Relaxed structures: Fm-3m PbSe(100) on P-4m2 AlGaAs2(100) [zincblende (110)]

6 cells of PbSe(100) on 5 of AlGaAs2(100), with [01-3] along [02-1]; the film is strained by +2.8% and −2.7% in the plane and +0.2% along its normal. The learned potential PET-MAD placed the film on the substrate, for up to three pairs of terminations. DFT then relaxed up to 6 Å on each side of the interface, with the rest of the substrate held and the rest of the film rigid, and the same atoms of each slab alone.

The interface (30 Al, 60 As, 30 Ga, 48 Pb and 48 Se atoms), relaxed in r2SCAN+rVV10:
216
Lattice="-7.9918 5.6719 0 -3.9959 -11.3438 0 0 0 60.48" pbc="T T F"
As -5.997 -7.261 6.831
As -9.993 -1.589 6.831
As -5.997 -1.589 6.831
As -2.001 -1.589 6.831
As -5.997 4.082 6.831
Ga -7.995 -6.09 7.522
Ga -3.999 -6.09 7.522
Ga -7.995 -0.418 7.522
Ga -3.999 -0.418 7.522
Ga -7.995 5.254 7.522
Al -5.994 -8.497 8.962
Al -9.99 -2.825 8.962
Al -5.994 -2.825 8.962
Al -1.998 -2.825 8.962
Al -5.994 2.846 8.962
As -3.998 -9.912 9.08
As -7.994 -4.241 9.08
As -3.998 -4.24 9.08
As -7.994 1.431 9.08
As -3.998 1.431 9.08
As -5.991 -7.128 11.034
As -9.987 -1.456 11.034
As -5.991 -1.456 11.034
As -1.995 -1.456 11.034
As -5.991 4.216 11.034
Ga -7.988 -5.69 11.078
Ga -3.992 -5.69 11.078
Ga -7.988 -0.018 11.078
Ga -3.992 -0.018 11.078
Ga -7.988 5.654 11.078
As -3.996 -9.923 13.056
Al -5.994 -8.508 13.056
As -7.992 -4.251 13.056
As -3.996 -4.251 13.056
Al -9.99 -2.836 13.056
Al -5.994 -2.836 13.056
Al -1.998 -2.836 13.056
As -7.992 1.421 13.056
As -3.996 1.421 13.056
Al -5.994 2.836 13.056
As -5.994 -7.093 15.054
Ga -7.992 -5.672 15.054
Ga -3.996 -5.672 15.054
As -9.99 -1.421 15.054
As -5.994 -1.421 15.054
As -1.998 -1.421 15.054
Ga -7.992 0 15.054
Ga -3.996 0 15.054
Ga 0 0 15.054
As -5.994 4.251 15.054
As -3.996 -9.923 17.052
Al -5.994 -8.508 17.052
As -7.992 -4.251 17.052
As -3.996 -4.251 17.052
Al -9.99 -2.836 17.052
Al -5.994 -2.836 17.052
Al -1.998 -2.836 17.052
As -7.992 1.421 17.052
As -3.996 1.421 17.052
Al -5.994 2.836 17.052
As -5.994 -7.093 19.05
Ga -7.992 -5.672 19.05
Ga -3.996 -5.672 19.05
As -9.99 -1.421 19.05
As -5.994 -1.421 19.05
As -1.998 -1.421 19.05
Ga -7.992 0 19.05
Ga -3.996 0 19.05
Ga 0 0 19.05
As -5.994 4.251 19.05
As -3.996 -9.923 21.048
Al -5.994 -8.508 21.048
As -7.992 -4.251 21.048
As -3.996 -4.251 21.048
Al -9.99 -2.836 21.048
Al -5.994 -2.836 21.048
Al -1.998 -2.836 21.048
As -7.992 1.421 21.048
As -3.996 1.421 21.048
Al -5.994 2.836 21.048
As -5.994 -7.093 23.046
Ga -7.992 -5.672 23.046
Ga -3.996 -5.672 23.046
As -9.99 -1.421 23.046
As -5.994 -1.421 23.046
As -1.998 -1.421 23.046
Ga -7.992 0 23.046
Ga -3.996 0 23.046
Ga 0 0 23.046
As -5.994 4.251 23.046
As -4.013 -9.932 25.05
As -3.987 -4.254 25.039
As -7.998 -4.244 25.046
Al -5.983 -2.848 25.039
As -7.993 1.409 25.037
As -3.983 1.418 25.047
Al -5.99 2.825 25.015
Al -5.994 -8.492 25.053
Al -10.01 -2.841 25.055
Al -1.995 -2.837 25.059
As -5.982 -7.055 27.045
As -9.996 -7.027 26.965
As -5.95 -1.419 27.02
Ga -7.998 -0.099 26.971
Ga -3.949 -0.015 27.041
Ga -7.965 -5.641 27.068
Ga -3.985 -5.639 27.06
As -1.991 -1.474 27.104
As -10.028 -1.443 27.068
Ga -0.064 0.018 27.074
Al -5.988 2.519 28.567
Al -5.992 -8.48 29.02
As -8.015 -4.174 29.029
Al -10.107 -2.904 29.046
Al -5.984 -2.784 29.039
As -7.999 1.261 28.968
As -4.061 -10.014 29.129
As -4.001 -4.249 29.076
Al -1.94 -2.912 29.124
As -3.948 1.381 29.054
Pb -6.852 4.067 30.777
Se -6.225 -7.28 31.148
Se -5.917 -1.754 31.237
Se -1.557 -2.065 31.348
Se -10.216 -1.942 31.293
Pb -4.036 -5.459 31.622
Pb -7.489 -4.689 31.738
Pb -3.875 0.219 31.683
Pb -7.955 0.29 31.664
Pb -4.223 -9.541 32.139
Se -5.888 2.05 32.508
Se -9.981 -5.525 32.615
Se -4.347 -9.219 35.242
Se -6.312 -5.485 35.241
Se -8.275 -1.693 35.231
Pb -7.235 -8.293 35.314
Se -2.295 -3.595 35.28
Pb -5.129 -2.676 35.337
Se -4.229 0.146 35.305
Pb -7.035 1.164 35.269
Pb -3.068 -6.439 35.354
Pb -9.122 -4.52 35.39
Pb -1.149 -0.842 35.361
Se -6.314 3.977 35.493
Pb -4.239 -9.281 38.292
Se -7.236 -8.336 38.292
Se -3.24 -6.445 38.292
Pb -6.237 -5.5 38.292
Se -9.234 -4.554 38.292
Pb -2.241 -3.609 38.292
Se -5.238 -2.664 38.292
Pb -8.235 -1.719 38.292
Se -1.242 -0.773 38.292
Pb -4.239 0.172 38.292
Se -7.236 1.117 38.292
Pb -6.237 3.953 38.292
Se -4.239 -9.281 41.372
Pb -7.236 -8.336 41.372
Pb -3.24 -6.445 41.372
Se -6.237 -5.5 41.372
Pb -9.234 -4.554 41.372
Se -2.241 -3.609 41.372
Pb -5.238 -2.664 41.372
Se -8.235 -1.719 41.372
Pb -1.242 -0.773 41.372
Se -4.239 0.172 41.372
Pb -7.236 1.117 41.372
Se -6.237 3.953 41.372
Pb -4.239 -9.281 44.451
Se -7.236 -8.336 44.451
Se -3.24 -6.445 44.451
Pb -6.237 -5.5 44.451
Se -9.234 -4.554 44.451
Pb -2.241 -3.609 44.451
Se -5.238 -2.664 44.451
Pb -8.235 -1.719 44.451
Se -1.242 -0.773 44.451
Pb -4.239 0.172 44.451
Se -7.236 1.117 44.451
Pb -6.237 3.953 44.451
Se -4.239 -9.281 47.531
Pb -7.236 -8.336 47.531
Pb -3.24 -6.445 47.531
Se -6.237 -5.5 47.531
Pb -9.234 -4.554 47.531
Se -2.241 -3.609 47.531
Pb -5.238 -2.664 47.531
Se -8.235 -1.719 47.531
Pb -1.242 -0.773 47.531
Se -4.239 0.172 47.531
Pb -7.236 1.117 47.531
Se -6.237 3.953 47.531
Pb -4.234 -9.285 50.734
Se -7.232 -8.338 50.724
Se -3.236 -6.448 50.724
Pb -6.232 -5.503 50.734
Se -9.23 -4.557 50.724
Pb -2.236 -3.613 50.734
Se -5.234 -2.667 50.724
Pb -8.23 -1.722 50.734
Se -1.238 -0.776 50.724
Pb -4.234 0.168 50.734
Se -7.232 1.115 50.724
Pb -6.232 3.95 50.734
Se -4.224 -9.289 53.634
Pb -7.244 -8.342 53.608
Pb -3.248 -6.451 53.608
Se -6.222 -5.508 53.634
Pb -9.242 -4.561 53.608
Se -2.226 -3.617 53.634
Pb -5.246 -2.67 53.608
Se -8.22 -1.727 53.634
Pb -1.25 -0.779 53.608
Se -4.224 0.164 53.634
Pb -7.244 1.111 53.608
Se -6.222 3.945 53.634

The strained slab of Fm-3m PbSe(100) alone (48 Pb and 48 Se atoms), relaxed in r2SCAN+rVV10:
96
Lattice="-7.9918 5.6719 0 -3.9959 -11.3438 0 0 0 34.56" pbc="T T F"
Se -7.157 -8.351 6.549
Se -3.162 -6.462 6.549
Se -9.157 -4.573 6.549
Se -5.16 -2.679 6.55
Se -1.164 -0.79 6.549
Se -7.158 1.099 6.548
Pb -4.344 -9.265 6.609
Pb -6.342 -5.481 6.609
Pb -2.345 -3.593 6.609
Pb -8.341 -1.705 6.608
Pb -4.342 0.19 6.609
Pb -6.343 3.968 6.608
Se -4.204 -9.287 9.512
Pb -7.246 -8.332 9.485
Pb -3.25 -6.441 9.484
Se -6.201 -5.505 9.512
Pb -9.244 -4.551 9.484
Se -2.205 -3.615 9.512
Pb -5.248 -2.66 9.485
Se -8.2 -1.725 9.511
Pb -1.252 -0.77 9.485
Se -4.203 0.167 9.512
Pb -7.247 1.12 9.484
Se -6.202 3.947 9.511
Pb -4.243 -9.275 12.663
Se -7.24 -8.329 12.663
Se -3.244 -6.439 12.663
Pb -6.241 -5.493 12.663
Se -9.238 -4.548 12.663
Pb -2.245 -3.603 12.663
Se -5.242 -2.657 12.663
Pb -8.239 -1.712 12.663
Se -1.246 -0.767 12.663
Pb -4.243 0.178 12.663
Se -7.24 1.124 12.663
Pb -6.241 3.96 12.663
Se -4.243 -9.275 15.743
Pb -7.24 -8.329 15.743
Pb -3.244 -6.439 15.743
Se -6.241 -5.493 15.743
Pb -9.238 -4.548 15.743
Se -2.245 -3.603 15.743
Pb -5.242 -2.657 15.743
Se -8.239 -1.712 15.743
Pb -1.246 -0.767 15.743
Se -4.243 0.178 15.743
Pb -7.24 1.124 15.743
Se -6.241 3.96 15.743
Pb -4.243 -9.275 18.823
Se -7.24 -8.329 18.823
Se -3.244 -6.439 18.823
Pb -6.241 -5.493 18.823
Se -9.238 -4.548 18.823
Pb -2.245 -3.603 18.823
Se -5.242 -2.657 18.823
Pb -8.239 -1.712 18.823
Se -1.246 -0.767 18.823
Pb -4.243 0.178 18.823
Se -7.24 1.124 18.823
Pb -6.241 3.96 18.823
Se -4.243 -9.275 21.903
Pb -7.24 -8.329 21.903
Pb -3.244 -6.439 21.903
Se -6.241 -5.493 21.903
Pb -9.238 -4.548 21.903
Se -2.245 -3.603 21.903
Pb -5.242 -2.657 21.903
Se -8.239 -1.712 21.903
Pb -1.246 -0.767 21.903
Se -4.243 0.178 21.903
Pb -7.24 1.124 21.903
Se -6.241 3.96 21.903
Pb -4.238 -9.278 25.106
Se -7.236 -8.332 25.096
Se -3.241 -6.441 25.096
Pb -6.236 -5.497 25.106
Se -9.234 -4.551 25.096
Pb -2.24 -3.607 25.106
Se -5.238 -2.66 25.096
Pb -8.234 -1.716 25.106
Se -1.243 -0.77 25.096
Pb -4.238 0.175 25.106
Se -7.237 1.121 25.096
Pb -6.236 3.956 25.106
Se -4.229 -9.283 28.006
Pb -7.248 -8.335 27.979
Pb -3.252 -6.445 27.979
Se -6.226 -5.501 28.006
Pb -9.246 -4.554 27.979
Se -2.231 -3.611 28.006
Pb -5.25 -2.664 27.979
Se -8.224 -1.72 28.006
Pb -1.254 -0.773 27.979
Se -4.228 0.17 28.006
Pb -7.248 1.118 27.979
Se -6.226 3.952 28.006

The interface (30 Al, 60 As, 30 Ga, 48 Pb and 48 Se atoms), relaxed in r2SCAN+rVV10:
216
Lattice="-7.9918 5.6719 0 -3.9959 -11.3438 0 0 0 60.48" pbc="T T F"
As -4.005 -10.103 6.763
As -8.001 -4.431 6.763
As -4.005 -4.431 6.763
As -8.001 1.241 6.763
As -4.005 1.241 6.763
Al -6.002 -8.917 7.42
Al -9.998 -3.245 7.42
Al -6.002 -3.245 7.42
Al -2.006 -3.245 7.42
Al -6.002 2.427 7.42
Ga -3.996 -11.322 8.911
Ga -7.992 -5.65 8.911
Ga -3.996 -5.65 8.911
Ga -7.992 0.022 8.911
Ga -3.996 0.022 8.911
As -9.991 -7.084 9.002
As -5.995 -7.084 9.002
As -9.991 -1.412 9.002
As -5.995 -1.412 9.002
As -1.999 -1.412 9.002
As -3.999 -9.939 10.977
Al -5.996 -8.516 11.003
As -7.995 -4.267 10.977
As -3.999 -4.267 10.977
Al -9.992 -2.844 11.003
Al -5.996 -2.844 11.003
Al -2 -2.844 11.003
As -7.995 1.404 10.977
As -3.999 1.405 10.977
Al -5.996 2.828 11.003
As -5.994 -7.093 12.988
Ga -7.992 -5.672 12.988
Ga -3.996 -5.672 12.988
As -9.99 -1.421 12.988
As -5.994 -1.421 12.988
As -1.998 -1.421 12.988
Ga -7.992 0 12.988
Ga -3.996 0 12.988
Ga 0 0 12.988
As -5.994 4.251 12.988
As -3.996 -9.923 14.986
Al -5.994 -8.508 14.986
As -7.992 -4.251 14.986
As -3.996 -4.251 14.986
Al -9.99 -2.836 14.986
Al -5.994 -2.836 14.986
Al -1.998 -2.836 14.986
As -7.992 1.421 14.986
As -3.996 1.421 14.986
Al -5.994 2.836 14.986
As -5.994 -7.093 16.984
Ga -7.992 -5.672 16.984
Ga -3.996 -5.672 16.984
As -9.99 -1.421 16.984
As -5.994 -1.421 16.984
As -1.998 -1.421 16.984
Ga -7.992 0 16.984
Ga -3.996 0 16.984
Ga 0 0 16.984
As -5.994 4.251 16.984
As -3.996 -9.923 18.982
Al -5.994 -8.508 18.982
As -7.992 -4.251 18.982
As -3.996 -4.251 18.982
Al -9.99 -2.836 18.982
Al -5.994 -2.836 18.982
Al -1.998 -2.836 18.982
As -7.992 1.421 18.982
As -3.996 1.421 18.982
Al -5.994 2.836 18.982
As -5.994 -7.093 20.98
Ga -7.992 -5.672 20.98
Ga -3.996 -5.672 20.98
As -9.99 -1.421 20.98
As -5.994 -1.421 20.98
As -1.998 -1.421 20.98
Ga -7.992 0 20.98
Ga -3.996 0 20.98
Ga 0 0 20.98
As -5.994 4.251 20.98
As -3.996 -9.923 22.978
Al -5.994 -8.508 22.978
As -7.992 -4.251 22.978
As -3.996 -4.251 22.978
Al -9.99 -2.836 22.978
Al -5.994 -2.836 22.978
Al -1.998 -2.836 22.978
As -7.992 1.421 22.978
As -3.996 1.421 22.978
Al -5.994 2.836 22.978
Ga -7.994 -0.021 24.946
Ga -4 -0.021 24.941
As -9.979 -7.092 24.981
As -5.979 -7.101 24.993
Ga -7.978 -5.672 24.971
Ga -3.984 -5.665 25.01
As -9.99 -1.445 25.003
As -5.996 -1.448 24.982
As -1.997 -1.441 25.003
Ga -7.988 5.663 24.956
As -7.989 1.461 26.921
As -3.998 1.468 26.914
As -3.968 -9.899 26.963
Al -5.975 -8.498 27.024
As -7.977 -4.244 26.995
Al -5.951 -2.835 27.024
Al -2.034 -2.849 27.043
Al -6.006 2.872 27.015
As -3.996 -4.293 27.056
Al -9.958 -2.794 27.078
Ga -3.998 -0.369 28.446
Ga -7.947 -0.372 28.467
Ga -7.995 5.27 28.503
Ga -8.006 -6.078 28.587
As -5.971 -7.245 29.112
Ga -3.977 -5.782 29.052
As -5.962 -1.566 29.127
As -2.022 -1.555 29.145
As -9.924 -1.515 29.171
As -6.021 4.06 29.186
Se -4.224 -4.92 31.401
Pb -5.582 -7.746 32.105
Pb -3.423 -2.076 32.087
Pb -7.572 -3.898 32.213
Pb -9.43 -0.289 32.181
Se -2.391 0.774 32.178
Pb -5.541 1.745 32.219
Se -8.402 2.572 32.226
Se -8.354 -6.79 32.297
Pb -11.527 -5.898 32.262
Se -10.392 -3.131 32.307
Se -6.383 -1.121 32.372
Se -7.369 -3.981 35.139
Se -3.416 -2.134 35.129
Pb -2.454 0.741 35.139
Pb -8.405 -6.818 35.189
Se -11.424 -5.929 35.171
Pb -10.474 -3.069 35.194
Pb -6.419 -1.14 35.205
Se -9.478 -0.242 35.19
Se -5.401 1.701 35.151
Pb -8.466 2.592 35.153
Se -5.411 -7.769 35.252
Pb -4.424 -4.962 35.347
Pb -5.424 -7.786 38.327
Se -8.421 -6.841 38.327
Pb -11.418 -5.896 38.327
Se -4.425 -4.95 38.327
Pb -7.422 -4.005 38.327
Se -10.419 -3.06 38.327
Pb -3.426 -2.114 38.327
Se -6.423 -1.169 38.327
Pb -9.42 -0.224 38.327
Se -2.427 0.722 38.327
Pb -5.424 1.667 38.327
Se -8.421 2.612 38.327
Se -5.424 -7.786 41.406
Pb -8.421 -6.841 41.406
Se -11.418 -5.896 41.406
Pb -4.425 -4.95 41.406
Se -7.422 -4.005 41.406
Pb -10.419 -3.06 41.406
Se -3.426 -2.114 41.406
Pb -6.423 -1.169 41.406
Se -9.42 -0.224 41.406
Pb -2.427 0.722 41.406
Se -5.424 1.667 41.406
Pb -8.421 2.612 41.406
Pb -5.424 -7.786 44.486
Se -8.421 -6.841 44.486
Pb -11.418 -5.896 44.486
Se -4.425 -4.95 44.486
Pb -7.422 -4.005 44.486
Se -10.419 -3.06 44.486
Pb -3.426 -2.114 44.486
Se -6.423 -1.169 44.486
Pb -9.42 -0.224 44.486
Se -2.427 0.722 44.486
Pb -5.424 1.667 44.486
Se -8.421 2.612 44.486
Se -5.424 -7.786 47.566
Pb -8.421 -6.841 47.566
Se -11.418 -5.896 47.566
Pb -4.425 -4.95 47.566
Se -7.422 -4.005 47.566
Pb -10.419 -3.06 47.566
Se -3.426 -2.114 47.566
Pb -6.423 -1.169 47.566
Se -9.42 -0.224 47.566
Pb -2.427 0.722 47.566
Se -5.424 1.667 47.566
Pb -8.421 2.612 47.566
Pb -5.419 -7.79 50.769
Se -8.417 -6.844 50.759
Pb -11.412 -5.9 50.769
Se -4.421 -4.953 50.759
Pb -7.417 -4.009 50.769
Se -10.415 -3.063 50.759
Pb -3.421 -2.118 50.769
Se -6.419 -1.172 50.759
Pb -9.415 -0.228 50.769
Se -2.423 0.719 50.759
Pb -5.419 1.663 50.769
Se -8.417 2.609 50.759
Pb -8.429 -6.847 53.643
Pb -4.433 -4.957 53.643
Pb -10.427 -3.066 53.643
Pb -6.431 -1.175 53.643
Pb -2.435 0.715 53.643
Pb -8.429 2.606 53.643
Se -5.409 -7.794 53.669
Se -11.403 -5.904 53.669
Se -7.407 -4.013 53.669
Se -3.411 -2.123 53.669
Se -9.405 -0.232 53.669
Se -5.409 1.659 53.669
